Relaxed point defects in MgB7 (Imma)

Each is one defect in a periodic cell, named by the atoms that it adds and removes. Nearby atoms may have rearranged, and its site needn't be the most stable one. Unless it was free, the lattice is the bulk crystal's, which may come from another functional.

Cr in place of one B atom (B111CrMg16, charge +3, atomic moments summing to 1.7 μB), loosely relaxed in r2SCAN:
128
Lattice="-5.9572 0 -8.1004 -5.9572 0 8.1004 0 10.4365 0" pbc="T T T"
B -5.955 6.938 -7.893
B -5.955 8.685 -7.899
B -5.955 0.87 -6.845
B -5.955 4.32 -6.751
B -6.899 5.848 -6.793
B -5.011 5.848 -6.793
B -6.897 9.797 -6.806
B -5.013 9.797 -6.805
Mg -7.397 2.546 -5.99
Mg -4.513 2.546 -5.99
Mg -5.956 7.577 -5.212
B -5.955 4.077 -5.034
Cr -5.955 0.182 -4.941
B -7.509 4.403 -4.395
B -4.401 4.403 -4.395
B -7.675 0.861 -4.327
B -4.235 0.861 -4.327
B -9.02 1.775 -3.808
B -2.89 1.775 -3.808
B -8.961 3.5 -3.84
B -2.949 3.5 -3.84
B -7.469 6.037 -3.685
B -4.441 6.037 -3.685
B -7.516 9.659 -3.673
B -4.394 9.659 -3.673
B -5.955 9.011 -3.16
B -5.955 6.684 -3.119
Mg -5.956 2.561 -2.943
B -8.089 0.704 -2.663
B -3.821 0.704 -2.664
B -9.866 4.574 -2.732
B -8.013 4.566 -2.715
B -3.898 4.566 -2.715
B -2.044 4.574 -2.732
B -8.938 6.095 -2.624
B -2.972 6.095 -2.624
B -8.961 9.582 -2.608
B -2.95 9.582 -2.608
Mg -10.429 7.82 -2.011
Mg -7.433 7.837 -2.014
Mg -4.477 7.837 -2.014
Mg -1.482 7.819 -2.011
B -5.955 6.089 -1.419
B -5.955 9.617 -1.44
B -6.895 0.69 -1.314
B -5.015 0.69 -1.314
B -6.885 4.56 -1.32
B -5.025 4.561 -1.32
Mg -8.927 2.696 -1.093
Mg -2.984 2.696 -1.093
B -8.933 6.697 -0.942
B -2.977 6.697 -0.942
B -8.928 8.961 -0.934
B -2.982 8.961 -0.934
B -10.438 6.025 -0.373
B -7.426 6.037 -0.364
B -4.484 6.037 -0.364
B -1.472 6.025 -0.373
B -10.427 9.62 -0.369
B -7.428 9.64 -0.368
B -4.483 9.64 -0.368
B -1.484 9.62 -0.369
B -5.955 1.756 -0.195
B -5.955 3.494 -0.198
B -5.955 6.967 0.195
B -5.955 8.715 0.186
B -10.41 0.843 0.305
B -1.5 0.842 0.305
B -10.432 4.382 0.347
B -1.479 4.382 0.347
B -7.427 0.829 0.368
B -4.483 0.829 0.367
B -7.431 4.408 0.367
B -4.479 4.408 0.367
B -8.94 1.523 0.936
B -2.971 1.523 0.935
B -8.951 3.71 0.954
B -2.959 3.71 0.955
Mg -8.791 7.788 1.079
Mg -3.121 7.788 1.079
B -6.884 5.894 1.318
B -5.026 5.894 1.318
B -6.875 9.784 1.311
B -5.036 9.784 1.311
B -5.955 0.877 1.427
B -5.955 4.372 1.425
Mg -7.417 2.634 2.004
Mg -4.493 2.635 2.005
B -8.865 0.894 2.617
B -3.046 0.894 2.617
B -8.926 4.351 2.613
B -2.984 4.351 2.613
B -9.853 5.871 2.718
B -8 5.889 2.726
B -3.911 5.889 2.726
B -2.057 5.872 2.718
B -9.804 9.815 2.726
B -7.975 9.781 2.72
B -3.935 9.781 2.72
B -2.106 9.815 2.726
Mg -5.956 7.807 2.954
B -5.955 1.495 3.108
B -5.955 3.76 3.117
B -7.424 0.83 3.683
B -4.487 0.83 3.683
B -7.456 4.42 3.682
B -4.454 4.421 3.682
B -8.935 6.962 3.835
B -2.975 6.962 3.836
B -8.921 8.705 3.831
B -2.99 8.705 3.831
B -7.461 6.048 4.409
B -4.449 6.048 4.409
B -7.454 9.618 4.408
B -4.456 9.619 4.408
B -5.955 6.708 4.986
B -5.955 8.948 4.992
Mg -5.955 2.634 5.138
B -7.948 0.677 5.38
B -3.962 0.677 5.38
B -5.955 6.078 6.674
B -5.955 9.56 6.685
B -6.869 0.665 6.752
B -5.041 0.665 6.752
B -6.889 4.556 6.767
B -5.021 4.556 6.767
B -5.955 1.753 7.839
B -5.955 3.478 7.86

Cr in place of one B atom (B111CrMg16, charge +1, atomic moments summing to 1.8 μB), loosely relaxed in r2SCAN:
128
Lattice="-5.9572 0 -8.1004 -5.9572 0 8.1004 0 10.4365 0" pbc="T T T"
B -5.956 6.949 -7.898
B -5.956 8.694 -7.897
B -5.956 0.876 -6.852
B -6.894 5.869 -6.79
B -5.018 5.868 -6.79
B -6.904 9.793 -6.801
B -5.008 9.794 -6.801
B -5.956 4.34 -6.707
Mg -7.366 2.521 -5.953
Mg -4.547 2.521 -5.958
Mg -5.952 7.617 -5.197
B -5.956 3.935 -4.998
Cr -5.956 0.238 -4.936
B -7.488 4.413 -4.399
B -4.423 4.413 -4.399
B -7.703 0.848 -4.332
B -4.208 0.848 -4.333
B -9.032 1.769 -3.81
B -2.879 1.77 -3.811
B -8.961 3.502 -3.837
B -2.95 3.502 -3.837
B -7.477 6.042 -3.689
B -4.435 6.042 -3.689
B -7.533 9.653 -3.667
B -4.379 9.653 -3.667
B -5.956 9.027 -3.157
Mg -5.933 2.493 -3.103
B -5.956 6.674 -3.119
B -8.099 0.692 -2.673
B -3.813 0.693 -2.673
B -9.87 4.577 -2.728
B -8.015 4.569 -2.72
B -3.898 4.568 -2.72
B -2.042 4.577 -2.728
B -8.938 6.099 -2.624
B -2.975 6.099 -2.624
B -8.972 9.574 -2.611
B -2.94 9.574 -2.611
Mg -10.432 7.82 -2.012
Mg -7.438 7.841 -2.031
Mg -4.475 7.841 -2.03
Mg -1.48 7.82 -2.013
B -5.956 6.089 -1.418
B -5.956 9.62 -1.445
B -6.899 0.691 -1.322
B -5.013 0.691 -1.322
B -6.888 4.561 -1.322
B -5.024 4.56 -1.322
Mg -8.893 2.679 -1.091
Mg -2.967 2.677 -1.092
B -8.932 6.701 -0.941
B -2.98 6.701 -0.942
B -8.934 8.956 -0.937
B -2.979 8.956 -0.937
B -10.441 6.033 -0.365
B -7.427 6.04 -0.363
B -4.485 6.04 -0.364
B -1.472 6.033 -0.365
B -10.434 9.618 -0.37
B -7.43 9.643 -0.373
B -4.482 9.644 -0.374
B -1.478 9.617 -0.37
B -5.956 1.757 -0.207
B -5.956 3.496 -0.203
B -5.956 6.969 0.196
B -5.956 8.719 0.181
B -10.416 0.841 0.305
B -1.496 0.841 0.306
B -7.427 0.839 0.359
B -4.484 0.84 0.359
B -10.443 4.389 0.362
B -7.434 4.409 0.367
B -4.477 4.408 0.367
B -1.468 4.39 0.363
B -8.936 1.526 0.935
B -2.976 1.526 0.936
B -8.959 3.71 0.959
B -2.954 3.71 0.959
Mg -8.862 7.805 1.087
Mg -3.042 7.804 1.087
B -6.885 5.896 1.32
B -5.027 5.895 1.319
B -6.873 9.788 1.304
B -5.039 9.788 1.304
B -5.956 0.881 1.417
B -5.956 4.372 1.423
Mg -7.427 2.636 2.014
Mg -4.487 2.635 2.012
B -8.86 0.893 2.619
B -3.052 0.893 2.62
B -8.937 4.353 2.62
B -2.975 4.353 2.62
B -9.853 5.883 2.722
B -8.004 5.89 2.726
B -3.908 5.89 2.726
B -2.059 5.883 2.722
B -9.808 9.811 2.725
B -7.973 9.777 2.718
B -3.939 9.777 2.718
B -2.105 9.811 2.725
Mg -5.952 7.822 2.953
B -5.956 1.491 3.103
B -5.956 3.761 3.118
B -7.417 0.825 3.68
B -4.494 0.824 3.679
B -7.459 4.422 3.686
B -4.452 4.422 3.686
B -8.926 6.965 3.841
B -2.986 6.965 3.84
B -8.915 8.705 3.84
B -2.997 8.705 3.841
B -7.46 6.048 4.409
B -4.452 6.048 4.409
B -7.446 9.619 4.407
B -4.466 9.619 4.407
B -5.956 6.71 4.984
B -5.956 8.943 4.986
Mg -5.932 2.624 5.143
B -7.942 0.67 5.38
B -3.97 0.669 5.38
B -5.956 6.083 6.675
B -5.956 9.562 6.681
B -6.873 0.66 6.754
B -5.04 0.66 6.754
B -6.887 4.562 6.775
B -5.025 4.562 6.775
B -5.956 1.752 7.839
B -5.956 3.484 7.875

Cr in place of one B atom (B111CrMg16, charge -1, atomic moments summing to 1.7 μB), loosely relaxed in r2SCAN:
128
Lattice="-5.9572 0 -8.1004 -5.9572 0 8.1004 0 10.4365 0" pbc="T T T"
B -5.957 6.909 -7.98
B -5.957 8.622 -7.989
B -6.879 5.877 -6.806
B -5.035 5.877 -6.806
B -5.957 4.359 -6.683
Cr -5.957 0.66 -6.163
Mg -5.957 7.82 -5.181
B -5.957 3.743 -4.925
B -5.957 1.862 -4.589
B -7.442 0.889 -4.381
B -4.472 0.889 -4.382
B -7.464 4.435 -4.422
B -4.45 4.435 -4.421
B -8.938 1.751 -3.86
B -2.976 1.751 -3.86
B -8.931 3.494 -3.858
B -2.983 3.494 -3.858
B -7.47 6.053 -3.704
B -4.444 6.053 -3.704
B -7.462 9.64 -3.694
B -4.452 9.64 -3.693
B -5.957 6.708 -3.132
B -5.957 8.974 -3.122
B -9.857 0.666 -2.733
B -8.001 0.658 -2.726
B -3.912 0.658 -2.726
B -2.057 0.666 -2.733
B -9.859 4.554 -2.746
B -8.008 4.569 -2.741
B -3.906 4.569 -2.741
B -2.055 4.554 -2.746
Mg -5.958 2.783 -2.635
B -8.937 6.087 -2.634
B -2.977 6.087 -2.634
B -8.94 9.568 -2.644
B -2.974 9.568 -2.644
Mg -7.444 7.833 -2.048
Mg -4.469 7.833 -2.048
B -5.957 6.097 -1.432
B -5.957 9.576 -1.428
B -6.893 0.655 -1.319
B -5.02 0.655 -1.319
B -6.894 4.586 -1.319
B -5.019 4.585 -1.319
Mg -9.107 2.536 -1.085
Mg -2.81 2.536 -1.085
B -8.934 6.703 -0.952
B -2.979 6.703 -0.952
B -8.927 8.943 -0.974
B -2.987 8.943 -0.974
B -10.444 6.013 -0.393
B -7.429 6.046 -0.369
B -4.485 6.046 -0.369
B -1.47 6.013 -0.393
B -10.434 9.582 -0.407
B -7.431 9.615 -0.369
B -4.483 9.615 -0.369
B -1.48 9.582 -0.407
B -5.957 1.731 -0.212
B -5.957 3.495 -0.204
B -5.957 6.963 0.197
B -5.957 8.703 0.202
B -10.446 4.399 0.347
B -1.468 4.399 0.347
B -10.43 0.778 0.373
B -7.421 0.811 0.361
B -4.492 0.811 0.361
B -1.484 0.778 0.373
B -7.427 4.412 0.353
B -4.486 4.412 0.353
B -8.92 1.458 0.934
B -2.994 1.458 0.934
B -8.929 3.752 0.919
B -2.984 3.752 0.919
Mg -9.055 7.858 1.081
Mg -2.859 7.858 1.082
B -6.885 5.888 1.313
B -5.029 5.889 1.313
B -10.888 9.531 1.26
B -1.026 9.531 1.26
B -6.893 9.774 1.317
B -5.02 9.774 1.317
B -5.957 0.859 1.421
B -5.957 4.36 1.417
Mg -10.436 2.65 1.986
Mg -7.448 2.609 2.015
Mg -4.465 2.609 2.015
Mg -1.478 2.65 1.986
B -8.949 0.88 2.622
B -2.964 0.88 2.622
B -8.939 4.366 2.611
B -2.975 4.366 2.611
B -9.863 5.893 2.71
B -8.008 5.893 2.714
B -3.905 5.893 2.713
B -2.05 5.893 2.71
B -9.9 9.765 2.705
B -8.02 9.789 2.724
B -3.893 9.789 2.724
B -2.014 9.765 2.705
Mg -5.957 7.823 2.915
B -5.957 1.475 3.102
B -5.957 3.743 3.108
B -7.471 0.818 3.682
B -4.442 0.819 3.682
B -7.469 4.409 3.675
B -4.445 4.409 3.675
B -8.934 6.969 3.833
B -2.979 6.969 3.833
B -8.938 8.718 3.848
B -2.976 8.718 3.848
B -7.467 6.038 4.394
B -4.446 6.038 4.394
B -7.47 9.63 4.405
B -4.443 9.63 4.405
B -5.957 6.688 4.964
B -5.957 8.964 4.955
Mg -5.958 2.558 5.146
Mg -7.439 7.825 6.058
Mg -4.475 7.825 6.058
B -5.957 6.043 6.638
B -5.957 9.566 6.646
B -6.888 0.669 6.798
B -5.026 0.669 6.798
B -6.885 4.522 6.756
B -5.029 4.522 6.756
B -5.957 3.454 7.904
B -5.957 1.69 8.007

Cr in place of one B atom (B111CrMg16, charge -3), loosely relaxed in r2SCAN:
128
Lattice="-5.9572 0 -8.1004 -5.9572 0 8.1004 0 10.4365 0" pbc="T T T"
B -5.97 6.946 -7.893
B -5.973 8.688 -7.879
B -6.896 5.873 -6.774
B -5.039 5.879 -6.78
B -6.889 9.763 -6.761
B -5.036 9.769 -6.753
B -5.962 0.854 -6.66
B -5.964 4.347 -6.677
B -3.945 9.798 -5.321
B -5.966 1.493 -4.985
B -5.959 3.716 -4.988
Mg -5.812 7.985 -4.926
B -7.489 0.833 -4.393
B -7.475 4.375 -4.406
B -4.437 4.387 -4.425
B -4.464 0.887 -4.275
B -2.918 3.522 -3.927
B -8.961 1.728 -3.828
B -8.961 3.465 -3.836
B -7.464 5.996 -3.686
B -4.447 6.002 -3.694
B -4.453 9.635 -3.642
B -7.493 9.67 -3.65
B -5.961 6.536 -3.108
B -5.957 9.263 -2.979
Mg -5.956 2.595 -2.91
B -3.664 1.57 -2.809
B -9.899 0.65 -2.717
B -8.061 0.667 -2.691
B -2.06 0.717 -2.721
B -9.875 4.537 -2.715
B -8.028 4.517 -2.717
B -3.892 4.54 -2.739
B -2.044 4.554 -2.748
B -8.936 6.061 -2.616
B -2.986 6.069 -2.634
B -8.955 9.57 -2.598
B -3.009 9.589 -2.603
Mg -7.415 7.821 -2.094
Mg -4.512 7.844 -2.071
Mg -1.528 7.832 -2.032
Cr -4.759 0.548 -1.822
B -5.96 6.05 -1.427
B -6.896 0.646 -1.333
B -6.89 4.516 -1.313
B -5.027 4.547 -1.325
B -6.019 9.47 -1.29
Mg -8.834 2.52 -1.096
B -2.996 6.659 -0.95
Mg -3.314 2.662 -0.907
B -8.931 6.697 -0.935
B -8.95 8.917 -0.92
B -2.998 8.969 -0.932
B -10.452 6.028 -0.361
B -7.43 6.002 -0.367
B -4.504 6.023 -0.364
B -1.483 6.022 -0.365
B -1.483 9.615 -0.352
B -5.917 1.673 -0.258
B -4.507 9.525 -0.291
B -10.456 9.594 -0.339
B -7.462 9.589 -0.32
B -5.957 3.441 -0.194
B -5.982 6.918 0.235
B -4.487 0.746 0.332
B -5.989 8.632 0.277
B -10.447 0.797 0.37
B -7.417 0.794 0.367
B -1.47 0.804 0.374
B -10.451 4.392 0.355
B -7.427 4.366 0.361
B -4.502 4.4 0.372
B -1.474 4.393 0.357
B -8.938 1.452 0.931
B -8.94 3.721 0.927
B -2.98 1.395 0.98
B -2.984 3.777 0.979
Mg -8.824 7.846 1.115
Mg -3.047 7.872 1.057
B -6.888 5.854 1.321
B -5.042 5.859 1.33
B -6.905 9.733 1.348
B -5.953 0.83 1.404
B -5.966 4.325 1.425
B -5.016 9.733 1.359
Mg -10.417 2.587 2.029
Mg -7.439 2.576 2.015
Mg -4.477 2.571 2
Mg -1.497 2.593 2.005
B -8.925 0.838 2.592
B -2.984 4.347 2.643
B -8.927 4.376 2.594
B -2.984 0.85 2.658
B -9.867 5.881 2.714
B -8.009 5.908 2.712
B -3.916 5.876 2.739
B -2.058 5.872 2.73
B -8.027 9.757 2.755
B -3.911 9.758 2.763
B -2.048 9.773 2.758
Mg -6.005 7.865 2.943
B -5.937 1.444 3.095
B -5.952 3.723 3.112
B -7.412 0.778 3.649
B -4.457 0.802 3.7
B -7.446 4.436 3.658
B -4.46 4.391 3.698
B -8.943 6.961 3.835
B -2.978 6.941 3.859
B -8.967 8.703 3.886
B -2.975 8.693 3.881
B -8.743 1.821 4.026
B -7.468 6.042 4.403
B -4.455 6.029 4.416
B -7.501 9.638 4.449
B -4.459 9.609 4.433
B -5.967 6.699 4.987
B -5.975 8.965 5.006
Mg -6.113 2.55 5.146
Mg -4.482 7.815 6.085
B -5.971 6.076 6.68
B -5.971 9.563 6.696
B -5.04 0.647 6.795
B -6.883 0.665 6.781
B -6.887 4.538 6.767
B -5.04 4.542 6.775
B -5.962 1.722 7.905
B -5.963 3.47 7.895

Cr in place of one B atom (B111CrMg16, charge -2, atomic moments summing to 0.9 μB), loosely relaxed in r2SCAN:
128
Lattice="-5.9572 0 -8.1004 -5.9572 0 8.1004 0 10.4365 0" pbc="T T T"
B -5.973 6.947 -7.893
B -5.973 8.692 -7.879
B -6.899 5.876 -6.772
B -5.044 5.88 -6.78
B -6.893 9.765 -6.762
B -5.039 9.771 -6.753
B -5.962 0.855 -6.654
B -5.967 4.347 -6.674
Mg -4.466 2.59 -6.075
B -3.942 9.791 -5.319
Mg -5.816 7.9 -5.07
B -5.958 1.484 -4.971
B -5.961 3.728 -4.99
B -7.471 0.809 -4.386
B -7.472 4.39 -4.404
B -4.442 4.401 -4.427
B -4.442 0.866 -4.303
B -2.928 3.529 -3.928
B -8.942 1.721 -3.825
B -8.948 3.466 -3.832
B -7.471 6.013 -3.682
B -4.45 6.022 -3.694
B -7.489 9.614 -3.662
B -4.476 9.607 -3.644
B -5.967 6.63 -3.109
B -5.989 8.994 -3.061
Mg -5.909 2.681 -2.908
B -3.667 1.566 -2.826
B -9.883 0.649 -2.712
B -8.031 0.644 -2.697
B -2.052 0.722 -2.733
B -9.878 4.537 -2.716
B -8.021 4.533 -2.718
B -3.9 4.558 -2.742
B -2.05 4.557 -2.748
B -8.945 6.062 -2.612
B -2.985 6.076 -2.633
B -8.956 9.56 -2.603
B -3.017 9.595 -2.599
Mg -7.461 7.8 -2.041
Mg -4.48 7.833 -2.028
Mg -1.525 7.837 -2.026
Cr -4.739 0.561 -1.781
B -5.961 6.065 -1.419
B -6.895 0.628 -1.311
B -6.888 4.532 -1.312
B -5.028 4.56 -1.32
B -6.038 9.462 -1.349
Mg -8.838 2.519 -1.101
Mg -3.22 2.708 -0.937
B -8.949 6.68 -0.924
B -2.988 6.655 -0.942
B -8.961 8.929 -0.914
B -2.992 8.977 -0.917
B -10.46 6.024 -0.358
B -7.435 6.006 -0.36
B -4.502 6.027 -0.359
B -1.483 6.022 -0.361
B -4.517 9.529 -0.295
B -10.459 9.6 -0.337
B -7.458 9.576 -0.326
B -1.48 9.621 -0.349
B -5.941 1.685 -0.237
B -5.964 3.451 -0.191
B -5.98 6.923 0.233
B -4.504 0.761 0.349
B -5.991 8.638 0.267
B -10.45 0.801 0.373
B -7.425 0.792 0.36
B -1.47 0.809 0.374
B -10.455 4.392 0.359
B -7.429 4.378 0.365
B -4.503 4.402 0.376
B -1.476 4.392 0.364
B -8.941 1.453 0.927
B -8.943 3.725 0.925
B -2.981 1.406 0.973
B -2.984 3.774 0.984
Mg -8.82 7.849 1.114
Mg -3.035 7.87 1.074
B -6.889 5.861 1.323
B -5.04 5.861 1.332
B -6.904 9.73 1.347
B -5.954 0.834 1.409
B -5.965 4.332 1.427
B -5.043 9.729 1.363
Mg -7.441 2.582 2.007
Mg -4.475 2.576 2.002
Mg -1.501 2.589 2.027
B -8.928 0.835 2.583
B -2.986 4.35 2.645
B -8.929 4.383 2.592
B -2.98 0.845 2.656
B -9.871 5.889 2.716
B -8.009 5.911 2.714
B -3.917 5.875 2.742
B -2.059 5.876 2.736
B -8.025 9.757 2.753
B -3.92 9.759 2.761
B -2.057 9.762 2.751
Mg -5.985 7.861 2.951
B -5.935 1.454 3.096
B -5.954 3.72 3.114
B -7.409 0.781 3.648
B -4.449 0.807 3.702
B -7.45 4.437 3.66
B -4.458 4.389 3.699
B -8.942 6.966 3.837
B -2.988 6.942 3.86
B -8.968 8.705 3.88
B -2.99 8.687 3.872
B -8.744 1.821 4.018
B -7.47 6.044 4.405
B -4.459 6.026 4.42
B -4.462 9.612 4.435
B -7.508 9.639 4.452
B -5.971 6.698 4.99
B -5.977 8.968 5.008
Mg -6.055 2.551 5.152
Mg -4.489 7.817 6.092
B -5.975 6.074 6.68
B -5.971 9.568 6.695
B -5.036 0.65 6.797
B -6.878 0.672 6.78
B -6.895 4.539 6.772
B -5.044 4.54 6.779
B -5.96 1.725 7.911
B -5.965 3.47 7.901

Cr in place of one B atom (B111CrMg16, atomic moments summing to 2.4 μB), loosely relaxed in r2SCAN:
128
Lattice="-5.9572 0 -8.1004 -5.9572 0 8.1004 0 10.4365 0" pbc="T T T"
B -5.955 6.958 -7.91
B -5.956 8.696 -7.914
B -5.956 0.855 -6.842
B -6.891 5.885 -6.791
B -5.02 5.885 -6.791
B -5.955 4.355 -6.678
Mg -7.346 2.511 -5.947
Mg -4.565 2.511 -5.948
Mg -5.954 7.601 -5.185
B -5.955 3.894 -4.989
Cr -5.955 0.175 -4.948
B -7.465 4.425 -4.405
B -4.445 4.425 -4.405
B -7.689 0.823 -4.336
B -4.222 0.823 -4.336
B -9.017 1.771 -3.817
B -2.894 1.771 -3.817
B -8.953 3.509 -3.838
B -2.958 3.509 -3.838
B -7.477 6.052 -3.687
B -4.434 6.052 -3.687
B -7.54 9.636 -3.664
B -4.371 9.636 -3.664
Mg -5.951 2.359 -3.259
B -5.956 9.014 -3.158
B -5.956 6.689 -3.11
B -8.097 0.69 -2.675
B -3.814 0.69 -2.675
B -9.868 4.578 -2.728
B -8.011 4.573 -2.723
B -3.9 4.573 -2.723
B -2.043 4.578 -2.728
B -8.934 6.102 -2.625
B -2.977 6.102 -2.625
B -8.972 9.571 -2.611
B -2.94 9.571 -2.611
Mg -7.437 7.839 -2.023
Mg -4.474 7.839 -2.023
B -5.956 6.088 -1.417
B -5.956 9.616 -1.443
B -6.896 0.687 -1.322
B -5.016 0.687 -1.323
B -6.888 4.563 -1.322
B -5.023 4.563 -1.322
Mg -8.884 2.694 -1.093
Mg -3.005 2.693 -1.094
B -8.932 6.704 -0.941
B -2.979 6.704 -0.941
B -8.936 8.957 -0.936
B -2.975 8.957 -0.936
B -10.441 6.04 -0.362
B -7.426 6.041 -0.36
B -4.485 6.04 -0.36
B -1.469 6.04 -0.362
B -10.433 9.621 -0.369
B -7.43 9.642 -0.372
B -4.481 9.643 -0.372
B -1.478 9.621 -0.369
B -5.956 1.759 -0.207
B -5.955 3.498 -0.204
B -5.956 6.969 0.2
B -5.956 8.719 0.184
B -10.419 0.843 0.303
B -1.492 0.843 0.304
B -7.428 0.84 0.359
B -4.483 0.841 0.359
B -10.45 4.398 0.369
B -7.435 4.41 0.369
B -4.476 4.409 0.369
B -1.461 4.398 0.369
B -8.941 1.531 0.937
B -2.97 1.531 0.937
B -8.966 3.712 0.964
B -2.945 3.712 0.964
Mg -8.904 7.801 1.09
Mg -3.003 7.8 1.09
B -6.884 5.896 1.322
B -5.027 5.896 1.322
B -10.963 9.786 1.29
B -6.873 9.789 1.306
B -5.038 9.789 1.306
B -0.948 9.786 1.29
B -5.956 0.882 1.416
B -5.956 4.371 1.422
Mg -7.434 2.639 2.019
Mg -4.477 2.64 2.017
B -8.862 0.892 2.623
B -3.049 0.893 2.623
B -8.945 4.36 2.625
B -2.966 4.36 2.625
B -9.851 5.899 2.724
B -8.006 5.896 2.726
B -3.905 5.896 2.726
B -2.06 5.899 2.725
B -9.798 9.799 2.723
B -7.971 9.776 2.72
B -3.94 9.776 2.719
B -2.113 9.8 2.723
Mg -5.954 7.816 2.952
B -5.956 1.499 3.102
B -5.956 3.764 3.116
B -7.42 0.831 3.682
B -4.491 0.831 3.681
B -7.462 4.423 3.689
B -4.449 4.423 3.688
B -8.918 6.97 3.848
B -2.993 6.97 3.847
B -8.9 8.703 3.847
B -3.011 8.703 3.847
B -7.458 6.049 4.41
B -4.453 6.049 4.41
B -7.444 9.626 4.411
B -4.467 9.625 4.41
B -5.956 6.71 4.982
B -5.956 8.95 4.986
Mg -5.945 2.64 5.15
B -7.946 0.678 5.38
B -3.965 0.678 5.38
Mg -7.435 7.822 6.087
Mg -4.476 7.822 6.087
B -5.956 6.085 6.673
B -5.956 9.571 6.674
B -6.873 0.672 6.754
B -5.038 0.672 6.754
B -6.886 4.566 6.777
B -5.025 4.566 6.777
B -5.955 1.757 7.849
B -5.955 3.491 7.88

Cr in place of one B atom (B111CrMg16, charge +2, atomic moments summing to 2.4 μB), loosely relaxed in r2SCAN:
128
Lattice="-5.9572 0 -8.1004 -5.9572 0 8.1004 0 10.4365 0" pbc="T T T"
B -5.955 6.944 -7.891
B -5.955 8.695 -7.888
B -5.955 0.885 -6.857
B -6.898 5.852 -6.792
B -5.012 5.852 -6.792
B -6.906 9.804 -6.801
B -5.004 9.804 -6.801
B -5.955 4.324 -6.747
Mg -7.393 2.527 -5.988
Mg -4.517 2.526 -5.988
Mg -5.955 7.607 -5.203
B -5.955 4.064 -5.031
Cr -5.955 0.226 -4.939
B -7.509 4.401 -4.394
B -4.401 4.401 -4.394
B -7.691 0.861 -4.326
B -4.219 0.861 -4.326
B -9.027 1.771 -3.812
B -2.883 1.771 -3.812
B -8.964 3.498 -3.838
B -2.947 3.498 -3.838
B -7.469 6.036 -3.684
B -4.441 6.036 -3.684
B -7.53 9.657 -3.664
B -4.381 9.657 -3.664
B -5.955 9.029 -3.161
B -5.955 6.683 -3.118
Mg -5.955 2.497 -2.991
B -8.093 0.695 -2.668
B -3.817 0.695 -2.668
B -9.867 4.574 -2.73
B -8.014 4.564 -2.713
B -3.896 4.564 -2.713
B -2.044 4.574 -2.73
B -8.938 6.095 -2.622
B -2.972 6.095 -2.622
B -8.968 9.574 -2.609
B -2.942 9.574 -2.609
Mg -10.43 7.824 -2.011
Mg -7.434 7.845 -2.022
Mg -4.476 7.845 -2.022
Mg -1.48 7.824 -2.011
B -5.955 6.089 -1.419
B -5.955 9.616 -1.441
B -6.898 0.688 -1.317
B -5.012 0.688 -1.317
B -6.885 4.56 -1.32
B -5.025 4.56 -1.32
Mg -8.923 2.665 -1.09
Mg -2.988 2.665 -1.089
B -8.932 6.702 -0.939
B -2.978 6.702 -0.939
B -8.934 8.96 -0.936
B -2.977 8.96 -0.936
B -10.438 6.028 -0.371
B -7.426 6.039 -0.363
B -4.484 6.039 -0.363
B -1.472 6.028 -0.371
B -10.433 9.618 -0.368
B -7.429 9.641 -0.371
B -4.481 9.641 -0.371
B -1.478 9.618 -0.368
B -5.955 1.754 -0.203
B -5.955 3.493 -0.2
B -5.955 6.968 0.196
B -5.955 8.717 0.183
B -10.414 0.844 0.305
B -1.497 0.844 0.305
B -10.432 4.383 0.349
B -1.478 4.383 0.349
B -7.426 0.835 0.363
B -4.484 0.835 0.363
B -7.432 4.409 0.367
B -4.478 4.409 0.367
B -8.932 1.52 0.935
B -2.979 1.52 0.935
B -8.951 3.709 0.954
B -2.96 3.71 0.954
Mg -8.824 7.824 1.085
Mg -3.087 7.824 1.085
B -6.884 5.895 1.319
B -5.026 5.895 1.319
B -6.875 9.786 1.308
B -5.035 9.786 1.308
B -5.955 0.877 1.421
B -5.955 4.371 1.424
Mg -7.42 2.63 2.007
Mg -4.49 2.63 2.007
B -8.862 0.899 2.62
B -3.048 0.899 2.62
B -8.927 4.35 2.614
B -2.983 4.35 2.614
B -9.854 5.872 2.72
B -8.001 5.889 2.726
B -3.909 5.889 2.726
B -2.057 5.872 2.72
B -9.808 9.817 2.723
B -7.976 9.78 2.72
B -3.934 9.78 2.72
B -2.103 9.817 2.723
Mg -5.955 7.825 2.951
B -5.955 1.488 3.105
B -5.955 3.76 3.119
B -7.42 0.825 3.682
B -4.49 0.825 3.682
B -7.457 4.421 3.684
B -4.454 4.421 3.683
B -8.934 6.962 3.837
B -2.976 6.962 3.837
B -8.919 8.707 3.838
B -2.991 8.707 3.838
B -7.461 6.048 4.41
B -4.449 6.047 4.41
B -7.45 9.619 4.408
B -4.46 9.619 4.408
B -5.955 6.708 4.984
B -5.955 8.949 4.989
Mg -5.956 2.61 5.14
B -7.945 0.669 5.38
B -3.965 0.669 5.38
B -5.955 6.082 6.676
B -5.955 9.562 6.686
B -6.873 0.659 6.753
B -5.038 0.659 6.753
B -6.888 4.559 6.768
B -5.022 4.559 6.768
B -5.955 1.751 7.837
B -5.955 3.479 7.861
